Relaxed structures from a DFT study of C on Ge's site at the 30° Shockley partial in Ge (Fd-3m)

They can include metastable forms and reference structures, such as a clean host or a free molecule. Learned potentials proposed many of the starting structures, and made any amorphous part.

The defect in the dipole's cell (CGe575), relaxed in r2SCAN:
576
Lattice="21.4749 -19.7064 0.976 20.3655 19.7064 -0.8394 0 0 16.0607" pbc="T T T"
Ge 12.546 9.425 -0.324
Ge 28.723 10.255 -0.259
Ge 17.232 6.148 -0.161
Ge 26.479 6.973 -0.181
Ge 26.403 9.418 -0.16
Ge 14.9 10.235 -0.192
Ge 14.887 12.703 -0.187
Ge 21.941 2.867 -0.052
Ge 17.282 3.69 -0.093
Ge 24.227 3.732 -0.058
Ge 24.16 6.204 -0.098
Ge 19.552 6.965 -0.128
Ge 19.529 9.424 -0.148
Ge 21.838 10.239 -0.053
Ge 21.847 12.688 -0.116
Ge 17.223 13.512 -0.124
Ge 24.165 13.506 -0.137
Ge 24.205 15.961 -0.075
Ge 17.285 15.97 -0.041
Ge 19.637 16.759 0.005
Ge 19.746 -0.413 0.087
Ge 15.2 0.406 0.072
Ge 22.044 0.41 0.063
Ge 12.935 -0.43 0.152
Ge 12.968 -2.902 0.286
Ge 26.887 -2.858 0.266
Ge 29.329 -6.945 0.425
Ge 10.742 -6.304 0.46
Ge 31.666 -6.089 0.528
Ge 10.738 -3.897 0.459
Ge 31.667 -3.592 0.465
Ge 8.403 -7.022 0.585
Ge 6.14 -2.9 0.701
Ge 34.04 -2.833 0.88
Ge 6.203 -0.415 0.878
Ge 3.945 0.417 0.98
Ge 41.301 -0.461 1.124
Ge 39.018 0.399 1.175
Ge 4.233 2.878 1.205
Ge 34.262 -0.385 1.349
Ge 6.604 3.68 1.285
Ge 6.652 6.15 1.37
Ge 34.562 3.768 1.495
Ge 34.582 6.207 1.538
Ge 9.001 6.94 1.58
Ge 11.358 10.27 1.642
Ge 32.256 3.002 1.717
Ge 29.951 7.013 1.672
Ge 29.934 9.452 1.693
Ge 9.601 -0.653 1.795
Ge 11.442 2.814 1.755
Ge 13.765 3.678 1.834
Ge 13.727 6.144 1.751
Ge 27.659 6.161 1.808
Ge 16.059 6.968 1.834
Ge 16.102 9.427 1.841
Ge 18.462 2.868 1.939
Ge 25.412 2.876 1.927
Ge 20.772 3.681 1.944
Ge 27.706 3.707 1.861
Ge 20.717 6.136 1.889
Ge 22.99 7.037 1.933
Ge 18.461 10.243 1.902
Ge 25.222 10.235 1.881
Ge 18.381 12.694 1.883
Ge 25.315 12.674 1.851
Ge 20.727 13.422 1.944
Ge 30.089 -0.39 2.018
Ge 25.549 0.418 2.017
Ge 20.775 15.908 2.014
Ge 23.075 16.787 1.961
Ge 16.289 -0.417 2.133
Ge 23.252 -0.416 2.059
Ge 11.751 0.386 2.132
Ge 18.587 0.412 2.093
Ge 22.836 9.527 2.143
Ge 18.768 -16.83 2.192
Ge 21.088 -15.994 2.173
Ge 21.139 -13.533 2.247
Ge 21.068 -3.69 2.208
Ge 16.422 -2.874 2.225
Ge 23.38 -2.871 2.213
Ge 16.525 -12.691 2.305
Ge 23.466 -12.713 2.263
Ge 16.522 -10.24 2.33
Ge 23.482 -10.25 2.295
Ge 18.835 -9.423 2.291
Ge 25.812 -9.434 2.343
Ge 18.812 -6.967 2.278
Ge 25.799 -6.969 2.322
Ge 14.172 -6.165 2.345
Ge 21.126 -6.148 2.267
Ge 14.129 -3.71 2.291
Ge 28.083 -3.676 2.319
Ge 28.127 -6.143 2.404
Ge 9.58 -3.01 2.434
Ge 30.404 -2.817 2.398
Ge 32.239 0.645 2.357
Ge 30.501 -10.278 2.51
Ge 11.889 -9.459 2.454
Ge 11.88 -7.02 2.479
Ge 32.847 -6.949 2.572
Ge 7.254 -6.218 2.612
Ge 7.274 -3.782 2.656
Ge 35.196 -6.165 2.784
Ge 7.574 0.362 2.808
Ge 35.238 -3.698 2.87
Ge 37.609 -2.903 2.949
Ge 2.83 -0.443 2.982
Ge 0.548 0.404 3.043
Ge 37.893 -0.444 3.175
Ge 35.638 0.398 3.273
Ge 7.802 2.814 3.275
Ge 35.698 2.884 3.448
Ge 10.181 6.081 3.624
Ge 33.426 7.012 3.566
Ge 10.175 3.583 3.687
Ge 31.097 3.887 3.692
Ge 31.088 6.294 3.691
Ge 12.518 6.94 3.726
Ge 12.532 9.424 3.679
Ge 28.786 10.241 3.731
Ge 26.496 6.976 3.822
Ge 26.475 9.428 3.815
Ge 14.874 10.242 3.802
Ge 14.881 12.713 3.831
Ge 14.974 2.881 3.885
Ge 28.866 2.895 3.865
Ge 17.303 3.721 3.924
Ge 24.25 3.688 3.934
Ge 24.191 6.143 3.878
Ge 17.269 6.2 3.855
Ge 19.614 7.034 3.883
Ge 19.862 9.53 3.87
C 21.847 10.235 3.872
Ge 21.856 12.34 3.889
Ge 24.125 13.42 3.869
Ge 17.223 13.51 3.899
Ge 24.188 15.906 3.934
Ge 28.902 0.424 3.998
Ge 21.95 2.862 3.96
Ge 17.268 15.97 3.982
Ge 19.609 16.787 4.003
Ge 19.795 -0.413 4.088
Ge 26.636 -0.407 4.08
Ge 15.087 0.42 4.12
Ge 22.093 0.408 4.065
Ge 22.22 -16.828 4.173
Ge 17.637 -15.988 4.224
Ge 24.56 -15.994 4.196
Ge 17.594 -3.696 4.232
Ge 24.559 -3.695 4.245
Ge 19.897 -2.87 4.204
Ge 12.777 -0.443 4.23
Ge 17.671 -13.529 4.292
Ge 24.621 -13.531 4.275
Ge 19.987 -12.707 4.265
Ge 26.962 -12.717 4.341
Ge 19.992 -10.247 4.295
Ge 15.363 -9.424 4.349
Ge 22.313 -9.429 4.299
Ge 15.344 -6.974 4.341
Ge 22.292 -6.969 4.285
Ge 17.65 -6.151 4.287
Ge 24.614 -6.154 4.313
Ge 12.976 -2.894 4.307
Ge 26.872 -2.857 4.286
Ge 13.061 -10.264 4.431
Ge 26.989 -10.246 4.366
Ge 29.335 -6.946 4.439
Ge 29.331 -9.431 4.488
Ge 10.701 -6.169 4.483
Ge 31.675 -6.093 4.538
Ge 10.687 -3.705 4.49
Ge 31.685 -3.598 4.474
Ge 8.409 -7.019 4.6
Ge 6.157 -2.963 4.707
Ge 6.385 -0.485 4.823
Ge 34.075 -2.856 4.877
Ge 4.095 0.399 4.941
Ge 32.31 0.639 4.924
Ge 41.231 -0.444 5.174
Ge 38.945 0.403 5.246
Ge 4.256 2.87 5.207
Ge 34.447 -0.422 5.255
Ge 6.617 3.675 5.277
Ge 6.661 6.147 5.372
Ge 34.585 3.776 5.477
Ge 34.589 6.213 5.548
Ge 32.289 2.991 5.599
Ge 9.007 6.94 5.59
Ge 22.84 9.532 5.59
Ge 29.947 7.02 5.737
Ge 29.932 9.456 5.737
Ge 11.359 10.273 5.655
Ge 11.411 2.797 5.782
Ge 13.716 6.131 5.764
Ge 27.654 6.164 5.824
Ge 16.052 6.959 5.841
Ge 22.992 7.042 5.822
Ge 16.099 9.42 5.788
Ge 18.46 10.238 5.827
Ge 25.229 10.233 5.776
Ge 30.263 -0.363 5.926
Ge 18.468 2.87 5.95
Ge 13.747 3.66 5.852
Ge 27.7 3.71 5.868
Ge 20.722 6.138 5.891
Ge 18.387 12.689 5.904
Ge 25.311 12.672 5.861
Ge 20.734 13.419 5.868
Ge 25.408 2.877 5.951
Ge 20.777 3.684 5.955
Ge 20.781 15.907 5.953
Ge 23.085 16.788 5.957
Ge 16.328 -0.418 6.098
Ge 23.224 -0.417 6.109
Ge 18.616 0.414 6.072
Ge 25.511 0.42 6.085
Ge 18.755 -16.826 6.217
Ge 21.08 -15.992 6.195
Ge 21.065 -3.691 6.226
Ge 16.427 -2.875 6.23
Ge 23.375 -2.871 6.232
Ge 21.134 -13.531 6.266
Ge 16.531 -12.688 6.315
Ge 23.461 -12.706 6.282
Ge 16.523 -10.238 6.346
Ge 23.482 -10.243 6.311
Ge 18.836 -9.421 6.309
Ge 18.81 -6.966 6.299
Ge 25.807 -6.96 6.337
Ge 21.123 -6.148 6.286
Ge 14.136 -3.713 6.311
Ge 28.1 -3.657 6.33
Ge 11.578 0.36 6.255
Ge 11.889 -9.463 6.443
Ge 25.815 -9.427 6.361
Ge 11.885 -7.026 6.442
Ge 14.178 -6.167 6.353
Ge 28.139 -6.13 6.415
Ge 30.435 -2.799 6.399
Ge 30.503 -10.279 6.524
Ge 32.842 -6.947 6.591
Ge 7.248 -6.221 6.63
Ge 9.547 -2.997 6.578
Ge 7.253 -3.788 6.702
Ge 35.187 -6.159 6.808
Ge 35.224 -3.689 6.905
Ge 2.898 -0.44 6.931
Ge 7.387 0.403 6.921
Ge 37.587 -2.892 6.974
Ge 0.616 0.406 7.007
Ge 37.742 -0.423 7.24
Ge 9.53 -0.646 7.254
Ge 7.766 2.84 7.303
Ge 35.441 0.447 7.357
Ge 35.654 2.914 7.473
Ge 10.175 6.087 7.642
Ge 33.428 7.013 7.58
Ge 10.157 3.591 7.706
Ge 31.153 3.703 7.69
Ge 31.133 6.166 7.696
Ge 12.517 6.942 7.739
Ge 12.548 9.426 7.681
Ge 28.722 10.254 7.727
Ge 26.48 6.972 7.831
Ge 26.402 9.416 7.795
Ge 14.903 10.236 7.793
Ge 21.839 10.24 7.795
Ge 14.888 12.705 7.838
Ge 14.969 2.856 7.896
Ge 28.863 2.899 7.872
Ge 17.283 3.69 7.936
Ge 24.227 3.731 7.927
Ge 17.233 6.148 7.867
Ge 24.16 6.204 7.856
Ge 19.553 6.965 7.891
Ge 19.53 9.424 7.883
Ge 21.847 12.688 7.916
Ge 17.225 13.514 7.907
Ge 24.164 13.506 7.882
Ge 29.07 0.451 7.95
Ge 21.941 2.866 7.976
Ge 17.285 15.972 7.983
Ge 24.204 15.962 7.953
Ge 19.636 16.765 7.988
Ge 19.747 -0.413 8.116
Ge 26.761 -0.403 8.062
Ge 15.201 0.406 8.102
Ge 22.045 0.41 8.093
Ge 22.237 -16.826 8.179
Ge 17.616 -15.991 8.247
Ge 24.574 -15.994 8.199
Ge 17.586 -3.693 8.249
Ge 19.889 -2.869 8.221
Ge 12.936 -0.43 8.182
Ge 17.661 -13.53 8.312
Ge 24.628 -13.532 8.282
Ge 19.98 -12.708 8.283
Ge 19.992 -10.248 8.312
Ge 22.315 -9.427 8.317
Ge 22.299 -6.967 8.3
Ge 17.639 -6.15 8.304
Ge 24.622 -6.148 8.328
Ge 24.567 -3.687 8.258
Ge 12.968 -2.901 8.315
Ge 26.888 -2.857 8.299
Ge 26.97 -12.724 8.35
Ge 26.993 -10.251 8.378
Ge 13.043 -10.246 8.447
Ge 15.356 -9.43 8.365
Ge 15.332 -6.978 8.359
Ge 29.331 -9.431 8.501
Ge 29.33 -6.944 8.456
Ge 10.742 -6.304 8.488
Ge 10.737 -3.896 8.486
Ge 31.667 -3.591 8.496
Ge 8.403 -7.023 8.612
Ge 31.666 -6.088 8.557
Ge 6.139 -2.9 8.731
Ge 34.039 -2.832 8.91
Ge 6.203 -0.414 8.908
Ge 3.946 0.419 9.004
Ge 41.301 -0.456 9.131
Ge 39.018 0.401 9.201
Ge 4.234 2.88 9.232
Ge 6.605 3.683 9.311
Ge 34.261 -0.384 9.379
Ge 6.654 6.152 9.397
Ge 34.56 3.769 9.526
Ge 34.579 6.208 9.57
Ge 9.004 6.941 9.608
Ge 32.253 3.004 9.749
Ge 29.945 7.015 9.698
Ge 29.907 9.453 9.71
Ge 11.369 10.271 9.662
Ge 9.6 -0.653 9.821
Ge 11.437 2.811 9.783
Ge 13.718 6.138 9.777
Ge 27.652 6.164 9.83
Ge 16.039 9.423 9.837
Ge 22.993 9.416 9.844
Ge 25.301 10.229 9.843
Ge 25.402 2.897 9.943
Ge 13.758 3.671 9.862
Ge 27.702 3.711 9.887
Ge 20.711 6.141 9.911
Ge 16.047 6.959 9.858
Ge 23.02 6.967 9.896
Ge 18.364 10.237 9.888
Ge 18.376 12.697 9.919
Ge 25.309 12.677 9.872
Ge 20.702 13.513 9.935
Ge 30.088 -0.387 10.05
Ge 25.543 0.433 10.042
Ge 18.459 2.863 9.969
Ge 20.769 3.685 9.972
Ge 20.755 15.969 10.01
Ge 23.077 16.8 9.986
Ge 23.251 -0.412 10.09
Ge 18.586 0.409 10.121
Ge 18.769 -16.828 10.222
Ge 21.09 -15.993 10.202
Ge 21.068 -3.689 10.239
Ge 23.38 -2.868 10.243
Ge 16.287 -0.42 10.163
Ge 11.75 0.383 10.162
Ge 21.14 -13.532 10.277
Ge 16.523 -12.69 10.336
Ge 23.467 -12.712 10.294
Ge 23.484 -10.249 10.326
Ge 18.833 -9.422 10.323
Ge 18.812 -6.966 10.309
Ge 21.126 -6.147 10.298
Ge 14.126 -3.713 10.32
Ge 16.42 -2.877 10.254
Ge 16.518 -10.239 10.363
Ge 25.816 -9.433 10.375
Ge 25.8 -6.968 10.354
Ge 14.168 -6.167 10.375
Ge 28.128 -6.141 10.437
Ge 28.082 -3.672 10.353
Ge 30.405 -2.815 10.43
Ge 32.238 0.647 10.388
Ge 30.509 -10.278 10.535
Ge 11.87 -9.46 10.478
Ge 11.875 -7.021 10.508
Ge 9.58 -3.01 10.461
Ge 32.848 -6.948 10.6
Ge 7.25 -6.218 10.64
Ge 7.276 -3.78 10.684
Ge 35.197 -6.166 10.811
Ge 7.579 0.373 10.832
Ge 35.242 -3.698 10.898
Ge 37.612 -2.899 10.976
Ge 2.833 -0.434 11.008
Ge 0.546 0.401 11.065
Ge 37.895 -0.441 11.203
Ge 35.638 0.399 11.302
Ge 7.803 2.822 11.302
Ge 35.697 2.885 11.478
Ge 33.419 7.013 11.596
Ge 10.175 3.584 11.716
Ge 31.091 3.891 11.722
Ge 10.181 6.081 11.654
Ge 31.079 6.298 11.721
Ge 12.524 9.424 11.71
Ge 12.517 6.939 11.757
Ge 26.461 9.421 11.846
Ge 14.859 10.241 11.832
Ge 28.772 10.238 11.763
Ge 14.95 2.854 11.915
Ge 28.859 2.901 11.895
Ge 17.22 6.139 11.885
Ge 24.191 6.154 11.907
Ge 19.542 6.956 11.913
Ge 26.498 6.973 11.853
Ge 19.528 9.415 11.896
Ge 21.845 10.234 11.9
Ge 14.875 12.713 11.861
Ge 21.86 12.69 11.928
Ge 17.215 13.516 11.929
Ge 24.178 13.512 11.9
Ge 28.9 0.429 12.029
Ge 21.947 2.867 11.991
Ge 17.272 3.679 11.954
Ge 24.246 3.698 11.963
Ge 17.267 15.976 12.012
Ge 24.227 15.97 11.964
Ge 19.605 16.802 12.033
Ge 19.794 -0.413 12.119
Ge 26.63 -0.39 12.11
Ge 22.091 0.412 12.095
Ge 22.22 -16.829 12.2
Ge 24.561 -15.994 12.225
Ge 19.895 -2.869 12.235
Ge 15.074 0.401 12.151
Ge 17.636 -15.986 12.254
Ge 17.671 -13.528 12.322
Ge 24.623 -13.531 12.304
Ge 19.987 -12.708 12.295
Ge 19.993 -10.247 12.326
Ge 22.314 -9.428 12.33
Ge 22.293 -6.968 12.315
Ge 17.648 -6.152 12.317
Ge 24.616 -6.152 12.344
Ge 17.593 -3.697 12.262
Ge 24.559 -3.692 12.276
Ge 12.969 -2.904 12.338
Ge 26.869 -2.846 12.317
Ge 12.766 -0.456 12.261
Ge 26.965 -12.718 12.371
Ge 26.997 -10.247 12.395
Ge 15.35 -9.425 12.378
Ge 15.341 -6.974 12.371
Ge 13.042 -10.263 12.46
Ge 29.341 -9.431 12.518
Ge 29.338 -6.946 12.47
Ge 10.694 -6.173 12.514
Ge 10.681 -3.71 12.52
Ge 31.688 -3.599 12.505
Ge 8.4 -7.022 12.63
Ge 31.677 -6.094 12.568
Ge 6.185 -2.927 12.738
Ge 34.08 -2.857 12.907
Ge 6.402 -0.46 12.854
Ge 4.099 0.403 12.972
Ge 32.31 0.639 12.954
Ge 41.228 -0.434 13.203
Ge 4.257 2.872 13.237
Ge 34.448 -0.422 13.285
Ge 38.943 0.409 13.276
Ge 6.619 3.676 13.308
Ge 6.663 6.148 13.404
Ge 34.583 3.777 13.506
Ge 32.287 2.993 13.627
Ge 34.586 6.214 13.577
Ge 9.009 6.939 13.622
Ge 11.366 10.271 13.695
Ge 11.406 2.793 13.814
Ge 13.707 6.125 13.798
Ge 29.941 7.022 13.773
Ge 29.908 9.458 13.782
Ge 13.74 3.653 13.883
Ge 27.696 3.715 13.903
Ge 20.713 6.142 13.929
Ge 27.647 6.168 13.863
Ge 16.039 6.951 13.876
Ge 23.022 6.966 13.92
Ge 16.035 9.416 13.852
Ge 22.992 9.415 13.948
Ge 18.363 10.232 13.899
Ge 25.299 10.225 13.872
Ge 18.381 12.691 13.928
Ge 25.303 12.674 13.899
Ge 20.707 13.51 13.941
Ge 30.263 -0.362 13.955
Ge 18.463 2.864 13.981
Ge 25.397 2.9 13.995
Ge 20.772 3.686 13.986
Ge 20.763 15.966 14.017
Ge 23.088 16.8 13.994
Ge 16.324 -0.421 14.129
Ge 23.222 -0.413 14.139
Ge 18.614 0.41 14.104
Ge 25.505 0.435 14.121
Ge 18.753 -16.823 14.247
Ge 21.081 -15.996 14.226
Ge 21.136 -13.534 14.296
Ge 16.529 -12.688 14.344
Ge 23.462 -12.708 14.312
Ge 23.485 -10.244 14.341
Ge 18.833 -9.421 14.337
Ge 18.81 -6.966 14.328
Ge 21.123 -6.147 14.316
Ge 14.133 -3.716 14.342
Ge 21.064 -3.69 14.257
Ge 16.424 -2.878 14.261
Ge 23.375 -2.869 14.262
Ge 11.575 0.357 14.286
Ge 16.519 -10.237 14.373
Ge 25.818 -9.428 14.39
Ge 25.808 -6.96 14.367
Ge 14.174 -6.17 14.384
Ge 28.139 -6.13 14.444
Ge 28.1 -3.655 14.358
Ge 30.436 -2.798 14.428
Ge 11.872 -9.464 14.48
Ge 11.88 -7.027 14.473
Ge 30.508 -10.28 14.56
Ge 32.842 -6.948 14.624
Ge 9.548 -3 14.613
Ge 7.243 -6.224 14.664
Ge 7.253 -3.788 14.733
Ge 35.187 -6.161 14.841
Ge 35.228 -3.69 14.937
Ge 37.591 -2.89 15.008
Ge 2.901 -0.432 14.965
Ge 0.612 0.398 15.046
Ge 7.392 0.411 14.958
Ge 9.53 -0.648 15.289
Ge 37.744 -0.422 15.271
Ge 7.768 2.845 15.338
Ge 35.442 0.447 15.388
Ge 35.654 2.914 15.502
Ge 33.428 7.012 15.61
Ge 10.159 3.593 15.74
Ge 31.153 3.703 15.72
Ge 10.175 6.087 15.676
Ge 31.133 6.166 15.727
Ge 12.517 6.942 15.777
Ge 14.968 2.855 15.927
Ge 28.863 2.899 15.904
Ge 29.07 0.451 15.98
Ge 26.761 -0.403 16.091
Ge 22.234 -16.832 16.213
Ge 24.573 -15.998 16.231
Ge 17.615 -15.99 16.277
Ge 17.66 -13.53 16.341
Ge 24.628 -13.535 16.313
Ge 19.98 -12.71 16.312
Ge 19.992 -10.249 16.34
Ge 22.315 -9.428 16.344
Ge 22.298 -6.967 16.329
Ge 17.639 -6.149 16.335
Ge 17.586 -3.692 16.28
Ge 24.566 -3.688 16.287
Ge 19.888 -2.869 16.252
Ge 26.969 -12.727 16.382
Ge 26.992 -10.253 16.41
Ge 15.356 -9.43 16.394
Ge 15.332 -6.979 16.389
Ge 24.622 -6.149 16.357
Ge 13.043 -10.246 16.476
Ge 29.33 -9.432 16.533
